Relaxed crystal structures

Cs2NaBiCl6 (Fm-3m), relaxed in PBE:
{"group": "Fm-3m", "cell": {"a": 11.056}, "sites": [["Cs", "8c", 0.25, 0.25, 0.25], ["Na", "4a", 0, 0, 0], ["Bi", "4b", 0.5, 0.5, 0.5], ["Cl", "24e", 0.2535, 0, 0]]}

Na2ZrCl6 (Pnnm), relaxed in PBE:
{"group": "Pnnm", "cell": {"a": 6.669, "b": 6.901, "c": 11.514}, "sites": [["Na", "4e", 0, 0, 0.187], ["Zr", "2c", 0, 0.5, 0], ["Cl", "4g", 0.2081, 0.2025, 0], ["Cl", "8h", 0.2152, 0.6491, 0.1529]]}

NaErCl4 (P2/c), relaxed in PBE:
{"group": "P2/c", "cell": {"a": 6.45, "b": 7.75, "c": 6.825, "beta": 93.02}, "sites": [["Er", "2e", 0, 0.1532, 0.25], ["Na", "2f", 0.5, 0.643, 0.25], ["Cl", "4g", 0.2194, 0.1054, 0.9359], ["Cl", "4g", 0.2551, 0.3712, 0.4029]]}

NaTaCl6 (R-3), relaxed in PBE:
{"group": "R-3", "cell": {"a": 6.693, "c": 18.068}, "sites": [["Ta", "3a", 0, 0, 0], ["Na", "3b", 0, 0, 0.5], ["Cl", "18f", 0.2909, 0.2888, 0.0755]]}

Na2MgCl4 (Pbam), relaxed in PBE:
{"group": "Pbam", "cell": {"a": 6.943, "b": 12.112, "c": 3.844}, "sites": [["Mg", "2a", 0, 0, 0], ["Na", "4h", 0.0827, 0.3192, 0.5], ["Cl", "4h", 0.2364, 0.043, 0.5], ["Cl", "4g", 0.3788, 0.3064, 0]]}

NaAlI2Cl2 (P3121), relaxed in PBE:
{"group": "P3_121", "cell": {"a": 7.033, "c": 17.516}, "sites": [["Na", "3a", 0.5554, 0, "1/3"], ["Al", "3b", 0.4405, 0, "5/6"], ["Cl", "6c", 0.4013, 0.2837, 0.8532], ["I", "6c", 0.6208, 0.9447, 0.9517]]}
